Relaxed structures from a DFT study of gaseous MoCp(OH); name: (cyclopentadienyl)(hydroxo)molybdenum

They can include metastable forms and fragments. An ion may have rearranged or come apart. Learned potentials proposed many of the starting structures.

The neutral form of MoCp(OH) (5 C, 6 H, 1 Mo and 1 O atoms, triplet), relaxed in ωB97X-D3(BJ):
13
pbc="F F F"
Mo -0.95 0.524 0.175
C 1.205 0.123 0.947
C 1.256 0.716 -0.337
C 0.552 -0.136 -1.257
C 0.059 -1.272 -0.503
C 0.47 -1.088 0.865
H 1.6 0.563 1.864
H 1.737 1.663 -0.58
H 0.485 0.003 -2.335
H -0.441 -2.15 -0.91
H 0.263 -1.762 1.695
O -2.662 1.288 0.268
H -3.575 1.526 0.108

The cation of MoCp(OH) (5 C, 6 H, 1 Mo and 1 O atoms, charge +1, quartet), relaxed in ωB97X-D3(BJ):
13
pbc="F F F"
Mo -1.017 0.507 0.119
C 1.095 0.149 0.963
C 1.229 0.719 -0.334
C 0.668 -0.191 -1.275
C 0.188 -1.325 -0.558
C 0.452 -1.114 0.825
H 1.415 0.606 1.901
H 1.67 1.69 -0.566
H 0.606 -0.041 -2.354
H -0.306 -2.196 -0.992
H 0.194 -1.795 1.638
O -2.661 1.292 0.279
H -3.533 1.698 0.353

The anion of MoCp(OH) (5 C, 6 H, 1 Mo and 1 O atoms, charge -1, doublet), relaxed in ωB97X-D3(BJ):
13
pbc="F F F"
Mo -0.947 0.558 0.201
C 1.234 0.101 0.94
C 1.287 0.704 -0.337
C 0.54 -0.11 -1.258
C 0.02 -1.244 -0.509
C 0.459 -1.087 0.86
H 1.651 0.524 1.855
H 1.795 1.64 -0.572
H 0.494 0.032 -2.339
H -0.469 -2.126 -0.926
H 0.268 -1.774 1.685
O -2.706 1.319 0.301
H -3.627 1.464 0.098
